Relaxed structures from a DFT study of interstitial H in amorphous In-Ga-Zn oxide (In:Ga:Zn = 3:1:2)

They can include metastable forms and reference structures, such as a clean host or a free molecule. Learned potentials proposed many of the starting structures, and made any amorphous part.

A periodic cell (Ga12HIn36O96Zn24, net moment 1 μB), relaxed in r2SCAN:
169
Lattice="12.8724 0 0 0 12.8724 0 0 0 12.8724" pbc="T T T"
O 8.345 9.35 0.01
O 0.643 2.967 0.099
O 4.555 2.117 0.257
O 8.895 5.146 0.31
Zn 8.121 11.374 0.34
In 2.485 11.915 0.338
In 1.814 7.46 0.426
O 3.931 10.535 0.537
Zn 2.414 2.051 0.634
In 11.652 11.713 0.579
Ga 11.864 2.331 0.882
Zn 8.489 2.404 1.145
O 11.98 5.17 1.066
In 5.804 0.772 1.159
O 7.391 7.163 1.281
In 4.716 3.969 1.55
Ga 0.866 4.475 1.475
Ga 5.133 7.403 1.466
O 10.323 7.559 1.546
Ga 11.95 8.467 1.47
O 12.142 0.587 1.552
Zn 10.255 4.966 1.724
O 2.635 3.685 1.828
Ga 7.502 5.419 1.817
O 3.321 7.21 1.781
O 7.102 3.655 1.888
O 2.329 0.494 1.968
O 10.217 2.902 1.954
In 7.661 9.092 2.031
O 7.299 11.081 2.008
O 0.831 8.371 2.097
O 11.592 10.194 2.114
O 7.571 1.098 2.26
Zn 4.687 10.546 2.267
O 5.594 5.767 2.385
O 12.791 2.909 2.586
O 5.643 8.806 2.601
O 5.09 12.43 2.73
O 4.976 2.373 3.006
O 1.162 5.465 3.125
O 8.934 5.493 3.17
In 0.574 0.836 3.301
Ga 11.161 2.888 3.531
In 2.327 8.012 3.475
In 3.69 0.866 3.615
In 7.192 12.375 3.595
In 6.918 2.665 3.738
In 9.834 7.352 3.675
O 3.426 9.883 3.654
O 8.714 9.043 3.828
Zn 2.355 3.969 3.943
O 11.781 7.774 4.076
In 12.418 9.999 4.094
O 0.829 11.744 4.082
Zn 5.523 5.907 4.352
O 2.103 1.971 4.545
O 11.629 1.41 4.601
O 8.993 11.87 4.604
O 8.944 2.673 4.733
In 12.744 5.934 4.677
In 5.152 8.947 4.725
O 11.219 4.305 4.761
O 3.992 4.659 4.763
O 3.766 7.288 4.805
O 6.458 10.709 4.865
O 6.789 0.95 5.119
O 6.764 4.35 5.077
O 1.132 8.954 5.105
Ga 8.261 10.272 5.102
O 6.504 7.399 5.19
Zn 10.649 12.646 5.16
In 8.871 4.735 5.292
In 2.39 10.809 5.257
O 3.616 12.614 5.453
O 9.46 6.713 5.735
O 1.592 5.133 5.781
O 11.55 11.042 5.811
Ga 8.195 1.581 6.107
Zn 5.142 3.793 6.086
Ga 3.204 6.03 6.061
Zn 5.268 11.721 6.155
In 11.042 2.682 6.333
O 4.192 10.039 6.33
In 2.736 1.342 6.64
O 9.848 0.924 6.652
O 12.595 6.529 6.741
In 7.763 7.513 6.838
O 8.457 9.72 6.843
O 4.678 2.162 6.865
O 9.536 3.97 7.205
Zn 10.787 6.965 7.207
In 0.714 8.476 7.243
Zn 10.298 10.308 7.172
O 1.522 10.605 7.244
O 0.58 0.787 7.275
O 4.434 5.282 7.302
O 2.648 7.402 7.412
Zn 0.883 5.046 7.61
Zn 4.221 8.672 7.649
O 12.379 3.562 7.664
O 11.444 8.842 7.71
O 7.516 2.128 7.764
In 12.727 11.767 7.785
O 6.232 12.008 7.79
O 2.207 3 7.874
O 7.272 5.624 7.992
O 6.172 8.356 8.028
In 5.669 1.112 8.327
Ga 0.614 2.241 8.396
O 9.268 7.373 8.4
O 3.391 0.305 8.548
Zn 9.625 0.636 8.546
Ga 7.548 3.846 8.528
Zn 5.591 6.436 8.507
O 10.766 11.751 8.476
H 11.219 6.013 8.588
In 7.1 10.301 8.61
In 3.695 4.2 8.961
In 10.757 4.256 9.021
In 2.839 11.179 8.959
O 10.625 2.143 9.265
O 5.85 3.603 9.394
O 1.774 5.237 9.369
O 0.605 8.202 9.398
O 3.544 9.238 9.365
Zn 8.409 6.27 9.73
In 2.476 7.273 9.673
In 10.523 8.521 9.677
O 0.863 11.376 9.71
O 8.762 9.83 9.844
O 8.786 4.327 9.936
O 8.507 12.742 9.879
O 4.358 6.253 9.967
O 0.45 2.044 10.201
O 5.487 1.04 10.41
Zn 3.332 1.074 10.43
O 6.042 10.248 10.516
O 12.098 4.533 10.647
In 10.091 11.516 10.599
O 3.287 3.091 10.705
Ga 11.509 1.818 10.823
In 0.498 9.58 11.044
O 11.333 9.891 10.959
O 3.575 11.542 10.956
Zn 0.723 12.772 11.049
In 1.28 3.909 11.104
O 10.293 6.916 11.085
O 7.399 7.114 11.086
Zn 5.457 12.041 11.083
O 11.7 0.048 11.231
Zn 7.72 0.828 11.24
Zn 7.39 9.093 11.225
In 5.507 3.04 11.424
Zn 5.58 6.38 11.535
In 4.191 9.514 11.506
O 2.32 8.472 11.574
Zn 9.071 3.767 11.798
O 2.206 0.727 11.996
In 12.018 6.065 12.039
O 7.628 2.456 12.178
O 10.691 2.585 12.269
O 6.685 12.533 12.496
O 5.414 4.772 12.567
O 1.33 5.536 12.588
O 5.142 7.965 12.569
O 12.626 8.017 12.613
O 0.645 11.11 12.609
In 8.965 7.268 12.694
O 9.778 11.955 12.656

A periodic cell (Ga12HIn36O96Zn24, net moment 1 μB), relaxed in HSE06:
169
Lattice="12.8724 0 0 0 12.8724 0 0 0 12.8724" pbc="T T T"
O 8.348 9.277 0.018
O 0.629 2.947 0.066
O 4.665 2.037 0.272
O 8.876 5.116 0.312
Zn 8.189 11.279 0.301
In 2.5 11.915 0.286
In 1.764 7.433 0.444
O 3.96 10.569 0.524
Zn 2.445 2.023 0.573
In 11.71 11.718 0.561
Ga 11.846 2.302 0.839
In 5.849 0.579 1.049
Zn 8.4 2.424 1.147
O 11.961 5.147 1.067
O 7.401 7.14 1.306
Ga 0.866 4.422 1.401
Ga 11.934 8.492 1.432
O 12.147 0.574 1.533
In 4.787 3.914 1.492
Ga 5.082 7.416 1.488
O 10.35 7.572 1.638
O 2.694 3.662 1.664
Zn 10.229 4.892 1.709
O 3.264 7.369 1.8
O 2.343 0.486 1.922
O 10.168 2.837 1.918
O 7.034 3.662 1.924
Ga 7.477 5.419 1.868
In 7.659 9.065 2.044
O 7.32 11.067 1.969
O 11.703 10.213 2.141
O 0.665 8.059 2.226
O 7.471 1.112 2.262
Zn 4.684 10.531 2.263
O 5.523 5.78 2.386
O 12.74 2.868 2.542
O 5.642 8.806 2.617
O 5.107 12.43 2.703
O 1.24 5.232 3.093
O 4.81 2.531 3.175
O 8.927 5.441 3.162
In 0.594 0.899 3.262
Ga 11.108 2.797 3.482
In 2.279 8.131 3.5
In 3.693 0.836 3.564
In 7.218 12.349 3.566
Zn 2.566 3.82 3.72
In 9.865 7.277 3.71
O 3.412 9.944 3.66
In 6.795 2.631 3.762
O 8.753 8.988 3.807
In 12.476 10.281 4.1
O 0.938 11.879 4.094
Zn 5.386 5.933 4.363
O 2.115 1.968 4.494
In 12.758 5.627 4.51
O 9.01 11.809 4.523
O 11.586 1.38 4.581
O 8.811 2.665 4.747
O 11.181 4.189 4.718
In 5.132 8.959 4.74
O 11.636 7.31 4.78
O 3.668 7.363 4.816
O 6.49 10.685 4.832
O 3.77 4.759 4.89
O 6.745 0.87 5.12
O 6.633 4.349 5.052
O 1.06 9.099 5.073
Ga 8.282 10.223 5.07
Zn 10.576 12.674 5.15
In 8.717 4.707 5.298
O 6.381 7.395 5.276
In 2.461 10.899 5.279
O 3.674 12.674 5.438
O 9.219 6.665 5.676
O 11.589 11.144 5.814
Ga 8.108 1.568 6.123
Zn 5.027 3.887 6.123
O 1.235 5.753 6.075
Ga 3.069 6.141 6.103
Zn 5.355 11.773 6.116
In 10.944 2.674 6.298
O 4.234 10.102 6.322
O 9.768 0.92 6.633
In 2.766 1.389 6.609
Zn 10.829 7.138 6.753
O 8.512 9.723 6.821
O 4.669 2.215 6.888
In 7.733 7.517 6.877
Zn 10.362 10.308 7.142
O 9.527 4.01 7.183
In 0.837 8.632 7.235
O 1.591 10.675 7.246
O 0.711 0.748 7.264
O 4.321 5.356 7.343
O 2.69 7.56 7.457
O 12.351 3.431 7.59
O 11.57 8.821 7.561
Zn 4.281 8.792 7.702
O 7.477 2.161 7.764
O 2.175 3.081 7.834
Zn 0.846 4.933 7.757
In 12.767 11.798 7.779
O 6.258 12.03 7.802
O 7.233 5.635 8.001
O 11.923 6.024 8.063
O 6.2 8.4 8.068
In 5.653 1.128 8.32
O 9.368 7.301 8.325
Ga 0.629 2.204 8.357
O 10.815 11.752 8.445
Zn 9.668 0.633 8.539
Ga 7.552 3.869 8.544
Zn 5.559 6.462 8.494
O 3.428 0.345 8.553
In 7.147 10.332 8.604
H 12.304 6.649 8.709
In 10.797 4.318 8.944
In 3.708 4.225 9.01
In 2.873 11.241 8.994
O 10.602 2.175 9.245
O 5.854 3.626 9.415
O 0.599 8.129 9.357
O 3.526 9.293 9.41
O 1.82 5.248 9.453
In 10.509 8.467 9.578
Zn 8.424 6.301 9.682
In 2.51 7.292 9.68
O 0.89 11.36 9.701
O 8.786 9.811 9.815
O 8.839 4.358 9.894
O 8.567 12.708 9.866
O 4.371 6.289 9.989
O 0.452 2.047 10.16
O 5.537 1.035 10.4
Zn 3.369 1.091 10.435
O 6.057 10.205 10.499
O 12.097 4.568 10.602
In 10.144 11.478 10.558
O 3.295 3.085 10.72
Ga 11.507 1.835 10.77
O 11.38 9.839 10.783
In 0.514 9.55 11.008
O 3.621 11.565 10.973
Zn 5.521 12.012 11.002
Zn 0.712 12.778 11.016
In 1.26 3.904 11.091
O 10.313 6.934 11.112
O 7.423 7.088 11.085
O 11.698 0.063 11.193
Zn 7.772 0.827 11.198
Zn 7.425 9.063 11.193
In 5.552 3.011 11.419
Zn 5.601 6.375 11.55
In 4.199 9.509 11.524
O 2.307 8.459 11.592
Zn 9.105 3.772 11.753
O 2.201 0.717 11.961
In 11.999 6.047 12.047
O 7.664 2.451 12.145
O 10.711 2.587 12.23
O 6.792 12.453 12.411
O 5.433 4.736 12.539
O 1.296 5.527 12.597
O 5.124 7.947 12.589
O 12.624 8.036 12.612
O 0.665 11.079 12.589
O 9.865 11.808 12.624
In 8.948 7.216 12.7

A periodic cell (Ga12HIn36O96Zn24, charge -1), relaxed in r2SCAN:
169
Lattice="12.8724 0 0 0 12.8724 0 0 0 12.8724" pbc="T T T"
O 8.337 9.35 0.006
O 0.637 2.954 0.123
O 4.551 2.125 0.247
O 8.9 5.141 0.309
Zn 8.119 11.372 0.33
In 2.488 11.91 0.316
In 1.818 7.458 0.427
O 3.916 10.514 0.543
Zn 2.41 2.046 0.64
In 11.652 11.709 0.586
Ga 11.857 2.325 0.899
Zn 8.505 2.404 1.135
O 11.989 5.187 1.095
In 5.806 0.794 1.161
O 7.387 7.158 1.272
Ga 0.871 4.475 1.495
Ga 5.14 7.397 1.463
O 10.305 7.567 1.542
Ga 11.954 8.444 1.505
O 12.136 0.581 1.571
In 4.708 3.971 1.551
Zn 10.259 4.962 1.727
O 2.634 3.676 1.842
Ga 7.507 5.414 1.809
O 3.33 7.202 1.778
O 7.107 3.649 1.879
O 2.332 0.483 1.963
O 10.222 2.903 1.971
In 7.672 9.085 2.028
O 7.317 11.074 2.007
O 0.857 8.405 2.083
O 11.591 10.191 2.115
O 7.587 1.094 2.247
Zn 4.685 10.54 2.266
O 5.602 5.761 2.382
O 12.787 2.913 2.61
O 5.651 8.802 2.596
O 5.098 12.422 2.718
O 4.995 2.346 2.979
O 1.181 5.495 3.127
O 8.932 5.487 3.165
In 0.577 0.841 3.309
In 2.322 7.992 3.475
In 3.695 0.855 3.609
Ga 11.151 2.889 3.558
In 7.197 12.374 3.585
In 6.932 2.665 3.729
In 9.834 7.346 3.675
O 3.432 9.869 3.652
O 8.716 9.042 3.83
Zn 2.351 3.969 3.985
O 11.795 7.782 3.997
In 12.416 10.009 4.093
O 0.832 11.749 4.084
Zn 5.537 5.896 4.355
O 2.115 1.954 4.546
O 11.638 1.413 4.62
O 9 11.872 4.596
O 8.963 2.665 4.711
O 4.027 4.648 4.743
In 12.77 5.938 4.696
In 5.148 8.936 4.722
O 11.22 4.312 4.78
O 3.752 7.279 4.814
O 6.456 10.708 4.857
O 6.808 0.95 5.104
O 6.78 4.332 5.08
O 1.13 8.967 5.095
Ga 8.261 10.277 5.097
O 6.501 7.396 5.19
Zn 10.652 12.655 5.165
In 8.878 4.73 5.298
In 2.391 10.798 5.252
O 3.621 12.595 5.442
O 9.443 6.716 5.715
O 1.604 5.059 5.783
O 11.547 11.049 5.812
Ga 3.192 5.989 6.046
Ga 8.208 1.586 6.098
Zn 5.143 3.775 6.083
Zn 5.27 11.71 6.159
O 4.193 10.03 6.327
In 11.045 2.691 6.365
In 2.746 1.318 6.641
O 9.854 0.928 6.657
O 12.606 6.611 6.694
O 4.703 2.114 6.816
In 7.762 7.515 6.842
O 8.449 9.742 6.841
O 9.497 3.95 7.206
Zn 10.779 7.004 7.183
In 0.701 8.486 7.242
Zn 10.286 10.335 7.188
O 1.525 10.609 7.243
O 0.588 0.788 7.28
O 4.431 5.264 7.295
O 2.642 7.385 7.409
Zn 0.823 5.136 7.595
Zn 4.205 8.652 7.638
O 12.403 3.574 7.658
O 11.447 8.899 7.742
O 7.524 2.106 7.76
In 12.726 11.769 7.788
O 6.227 12.004 7.795
O 2.258 2.951 7.899
O 7.266 5.613 7.976
O 6.154 8.354 8.021
In 5.674 1.119 8.33
Ga 0.633 2.259 8.39
O 9.222 7.42 8.396
Ga 7.582 3.838 8.505
Zn 5.589 6.421 8.492
O 10.765 11.789 8.478
O 3.399 0.287 8.553
Zn 9.633 0.684 8.564
H 11.225 6.007 8.639
In 7.091 10.29 8.607
In 3.679 4.207 8.962
In 10.781 4.33 9.033
In 2.833 11.17 8.969
O 10.637 2.196 9.263
O 5.854 3.578 9.369
O 1.749 5.234 9.359
O 0.612 8.206 9.4
O 3.545 9.232 9.362
Zn 8.414 6.274 9.71
In 2.47 7.268 9.665
In 10.498 8.52 9.668
O 0.857 11.376 9.714
O 8.778 4.329 9.937
O 8.754 9.866 9.853
O 8.517 12.773 9.888
O 4.356 6.244 9.959
O 0.468 2.036 10.195
O 5.471 1.035 10.412
Zn 3.321 1.091 10.417
O 6.033 10.248 10.519
In 10.101 11.536 10.595
O 3.287 3.105 10.715
O 12.092 4.455 10.739
Ga 11.518 1.873 10.826
In 0.483 9.571 11.048
O 11.321 9.89 10.956
O 3.565 11.528 10.971
Zn 0.709 12.789 11.037
In 1.276 3.903 11.12
O 10.299 6.917 11.094
O 7.4 7.113 11.08
Zn 5.447 12.041 11.085
O 11.691 0.085 11.223
Zn 7.393 9.093 11.215
Zn 7.717 0.833 11.251
In 5.506 3.047 11.412
Zn 5.587 6.379 11.526
In 4.188 9.504 11.506
O 2.316 8.466 11.572
Zn 9.07 3.767 11.787
O 2.205 0.73 11.988
In 12.019 6.051 12.048
O 7.616 2.463 12.18
O 10.658 2.554 12.3
O 6.676 12.534 12.501
O 5.412 4.774 12.564
O 1.343 5.527 12.607
O 5.138 7.957 12.565
O 12.622 8.003 12.629
O 0.638 11.114 12.602
In 8.966 7.267 12.686
O 9.783 11.952 12.659

A periodic cell (Ga12HIn36O96Zn24, charge -1), relaxed in HSE06:
169
Lattice="12.8724 0 0 0 12.8724 0 0 0 12.8724" pbc="T T T"
O 8.319 9.336 0.016
O 0.64 2.951 0.113
O 4.582 2.098 0.259
O 8.888 5.142 0.313
Zn 8.145 11.364 0.33
In 2.48 11.911 0.307
In 1.816 7.443 0.42
O 3.908 10.532 0.543
Zn 2.413 2.04 0.638
In 11.671 11.684 0.631
Ga 11.865 2.313 0.891
O 11.988 5.172 1.076
In 5.828 0.763 1.151
Zn 8.493 2.419 1.151
O 7.392 7.162 1.29
Ga 0.873 4.464 1.48
Ga 5.127 7.398 1.469
O 10.313 7.557 1.545
Ga 11.961 8.421 1.518
O 12.146 0.568 1.569
In 4.719 3.956 1.555
Zn 10.256 4.954 1.716
O 2.65 3.675 1.818
Ga 7.508 5.42 1.822
O 3.319 7.228 1.779
O 7.103 3.659 1.901
O 2.337 0.471 1.962
O 10.232 2.897 1.968
In 7.647 9.093 2.028
O 7.344 11.086 2.015
O 0.856 8.349 2.083
O 11.624 10.169 2.139
O 7.574 1.099 2.252
Zn 4.673 10.553 2.268
O 5.595 5.763 2.376
O 12.799 2.879 2.592
O 5.638 8.81 2.595
O 5.11 12.435 2.717
O 4.986 2.363 3.007
O 1.155 5.438 3.128
O 8.938 5.495 3.166
In 0.586 0.834 3.309
Ga 11.178 2.888 3.541
In 2.334 8.039 3.467
In 3.699 0.859 3.6
In 7.216 12.38 3.592
In 6.921 2.661 3.737
In 9.832 7.347 3.671
O 3.428 9.89 3.659
O 8.69 9.018 3.819
Zn 2.351 3.971 3.978
O 11.786 7.77 4.005
In 12.414 10.017 4.115
O 0.833 11.752 4.088
Zn 5.537 5.888 4.354
O 2.122 1.939 4.541
O 11.635 1.421 4.62
O 9.007 11.843 4.578
O 8.946 2.686 4.707
O 11.239 4.313 4.748
In 12.774 5.937 4.689
In 5.141 8.934 4.718
O 4.017 4.664 4.759
O 3.728 7.296 4.811
O 6.457 10.704 4.844
O 6.842 0.954 5.108
O 6.774 4.326 5.084
O 1.125 8.986 5.092
Ga 8.255 10.261 5.085
O 6.472 7.399 5.214
Zn 10.63 12.664 5.178
In 8.869 4.732 5.288
In 2.387 10.808 5.261
O 3.618 12.598 5.435
O 9.417 6.715 5.707
O 1.598 5.081 5.789
O 11.545 11.052 5.805
Ga 3.187 6 6.045
Ga 8.207 1.645 6.118
Zn 5.124 3.776 6.095
Zn 5.273 11.696 6.148
In 11.054 2.713 6.332
O 4.191 10.027 6.309
In 2.757 1.311 6.642
O 9.844 0.96 6.654
O 12.601 6.624 6.681
O 4.71 2.095 6.817
In 7.752 7.51 6.844
O 8.451 9.738 6.828
O 9.542 3.955 7.161
Zn 10.768 7.012 7.163
In 0.698 8.483 7.244
Zn 10.296 10.33 7.186
O 1.524 10.607 7.248
O 0.624 0.773 7.3
O 4.408 5.261 7.309
O 2.64 7.396 7.411
O 12.414 3.56 7.64
Zn 0.806 5.15 7.593
Zn 4.194 8.676 7.641
O 7.488 2.152 7.767
O 11.443 8.887 7.751
In 12.744 11.77 7.798
O 6.223 11.979 7.8
O 2.281 2.935 7.907
O 7.255 5.612 7.988
O 6.151 8.356 8.017
In 5.67 1.084 8.313
Ga 0.647 2.263 8.383
O 9.21 7.419 8.393
Zn 5.574 6.421 8.49
O 10.792 11.789 8.466
O 3.412 0.269 8.557
Zn 9.687 0.681 8.562
Ga 7.516 3.852 8.561
H 11.22 6 8.648
In 7.088 10.268 8.605
In 3.66 4.221 8.98
In 10.775 4.322 9.006
In 2.827 11.171 8.99
O 10.645 2.216 9.264
O 5.822 3.623 9.418
O 1.748 5.241 9.359
O 0.639 8.218 9.391
O 3.542 9.245 9.369
Zn 8.417 6.277 9.717
In 2.475 7.277 9.658
In 10.472 8.518 9.663
O 0.865 11.37 9.72
O 8.747 9.873 9.848
O 8.778 4.329 9.925
O 8.574 12.792 9.903
O 4.343 6.262 9.963
O 0.47 2.06 10.185
O 5.496 1.038 10.392
Zn 3.32 1.105 10.41
O 6.029 10.232 10.516
In 10.129 11.538 10.597
O 3.274 3.111 10.723
O 12.09 4.484 10.724
Ga 11.528 1.89 10.817
O 11.334 9.883 10.905
In 0.48 9.558 11.045
O 3.578 11.521 10.976
Zn 0.693 12.778 11.049
In 1.259 3.916 11.117
O 10.29 6.938 11.112
O 7.398 7.103 11.093
Zn 5.46 12.034 11.071
O 11.684 0.103 11.19
Zn 7.71 0.841 11.237
Zn 7.392 9.083 11.214
In 5.495 3.04 11.43
Zn 5.574 6.373 11.537
In 4.181 9.505 11.516
O 2.311 8.469 11.578
Zn 9.073 3.768 11.781
O 2.205 0.716 11.981
In 12.008 6.054 12.049
O 7.62 2.469 12.18
O 10.676 2.561 12.294
O 6.698 12.524 12.489
O 5.389 4.76 12.571
O 1.338 5.524 12.608
O 5.125 7.956 12.572
O 12.621 7.997 12.631
O 0.631 11.112 12.602
In 8.957 7.265 12.701
O 9.835 11.883 12.668

A periodic cell (Ga12In36O96Zn24), relaxed in r2SCAN:
168
Lattice="12.8724 0 0 0 12.8724 0 0 0 12.8724" pbc="T T T"
O 8.35 9.376 0.008
O 0.671 3.004 0.092
O 4.561 2.128 0.279
O 8.905 5.164 0.306
Zn 8.125 11.4 0.347
In 2.501 11.934 0.342
In 1.816 7.492 0.433
Zn 2.427 2.079 0.637
O 3.945 10.553 0.551
In 11.662 11.76 0.567
Ga 11.895 2.373 0.876
O 11.991 5.163 1.038
In 5.809 0.783 1.192
Zn 8.493 2.411 1.162
O 7.437 7.184 1.302
Ga 11.966 8.542 1.42
O 12.165 0.625 1.544
Ga 0.882 4.509 1.498
Ga 5.121 7.417 1.484
O 10.376 7.586 1.531
In 4.723 3.989 1.577
Zn 10.272 4.968 1.711
O 2.642 3.718 1.845
Ga 7.519 5.433 1.812
O 3.312 7.223 1.79
O 10.235 2.906 1.948
O 7.113 3.67 1.9
O 2.344 0.517 1.972
In 7.643 9.124 2.024
O 7.307 11.115 2.017
O 0.806 8.375 2.121
O 11.602 10.239 2.114
O 7.584 1.111 2.287
Zn 4.671 10.558 2.294
O 5.614 5.793 2.392
O 12.812 2.942 2.585
O 5.64 8.817 2.613
O 5.096 12.437 2.76
O 4.994 2.375 3.01
O 8.968 5.495 3.149
O 1.163 5.517 3.151
In 0.589 0.846 3.303
Ga 11.181 2.912 3.526
In 2.309 7.992 3.495
In 3.696 0.882 3.631
In 9.849 7.374 3.623
In 7.201 12.385 3.625
O 3.423 9.874 3.668
In 6.933 2.685 3.753
O 8.727 9.066 3.798
Zn 2.366 3.996 3.984
In 12.423 10.006 4.109
O 0.844 11.75 4.078
O 11.744 7.796 4.248
Zn 5.558 5.922 4.37
O 11.644 1.429 4.592
O 2.111 1.979 4.559
O 8.989 11.868 4.646
O 8.976 2.695 4.749
In 5.147 8.943 4.742
O 11.244 4.322 4.765
O 4.04 4.668 4.76
In 12.782 5.943 4.762
O 3.753 7.291 4.821
O 6.464 10.706 4.876
O 6.81 0.977 5.138
O 6.803 4.361 5.098
O 1.14 8.962 5.12
Ga 8.262 10.249 5.105
O 6.492 7.413 5.248
Zn 10.646 12.678 5.152
In 8.909 4.756 5.283
In 2.398 10.814 5.264
O 3.625 12.622 5.468
O 9.386 6.758 5.66
O 1.618 5.094 5.808
O 11.566 11.093 5.808
Ga 8.213 1.616 6.123
Zn 5.166 3.801 6.093
Ga 3.22 6.008 6.065
Zn 5.274 11.722 6.164
In 11.08 2.701 6.328
O 4.203 10.045 6.35
O 9.863 0.957 6.66
In 2.746 1.351 6.655
O 12.587 6.543 6.838
O 8.483 9.692 6.848
O 4.692 2.174 6.879
Zn 10.815 7.207 6.914
In 7.791 7.494 6.893
O 9.628 4.043 7.211
Zn 10.29 10.383 7.163
O 0.576 0.805 7.289
O 4.455 5.283 7.319
In 0.743 8.476 7.26
O 1.543 10.618 7.252
O 2.671 7.4 7.432
Zn 0.886 5.086 7.638
O 12.383 3.589 7.696
Zn 4.242 8.669 7.66
O 11.491 8.955 7.686
O 7.533 2.179 7.776
In 12.736 11.768 7.779
O 6.261 12.024 7.784
O 2.224 2.987 7.909
O 7.281 5.652 8.039
O 6.205 8.367 8.063
In 5.687 1.119 8.331
Ga 0.618 2.256 8.413
O 9.485 7.19 8.38
Zn 9.623 0.63 8.55
Zn 5.59 6.455 8.532
O 10.775 11.784 8.487
O 3.412 0.31 8.557
Ga 7.52 3.877 8.578
In 7.112 10.319 8.617
In 3.705 4.208 8.975
In 10.739 4.225 9.023
In 2.857 11.186 8.964
O 10.625 2.118 9.28
O 5.847 3.625 9.429
O 1.806 5.249 9.382
O 0.604 8.202 9.417
O 3.565 9.247 9.375
In 10.585 8.499 9.624
In 2.489 7.287 9.693
O 0.877 11.39 9.71
Zn 8.473 6.296 9.759
O 8.787 9.789 9.806
O 8.799 4.327 9.949
O 8.5 12.724 9.883
O 4.37 6.27 9.995
O 0.439 2.079 10.22
Zn 3.34 1.097 10.429
O 5.504 1.055 10.414
O 12.109 4.685 10.511
O 6.066 10.271 10.529
In 10.088 11.49 10.593
O 3.294 3.105 10.723
Ga 11.509 1.786 10.828
O 11.341 9.881 10.935
In 0.512 9.604 11.042
O 3.586 11.549 10.966
In 1.275 3.943 11.095
O 10.306 6.941 11.1
O 7.418 7.122 11.09
Zn 5.462 12.059 11.099
Zn 0.746 12.778 11.054
Zn 7.728 0.83 11.245
Zn 7.416 9.099 11.212
O 11.719 0.029 11.252
In 5.506 3.047 11.452
In 4.214 9.527 11.519
Zn 5.602 6.389 11.553
O 2.339 8.498 11.583
Zn 9.084 3.774 11.814
O 2.217 0.742 11.998
In 12.029 6.098 12.031
O 7.651 2.458 12.189
O 10.74 2.637 12.249
O 6.683 12.557 12.514
O 5.433 4.783 12.591
O 1.328 5.574 12.573
O 5.159 7.975 12.589
O 12.65 8.057 12.596
O 0.659 11.122 12.619
O 9.78 11.969 12.644
In 8.982 7.296 12.701
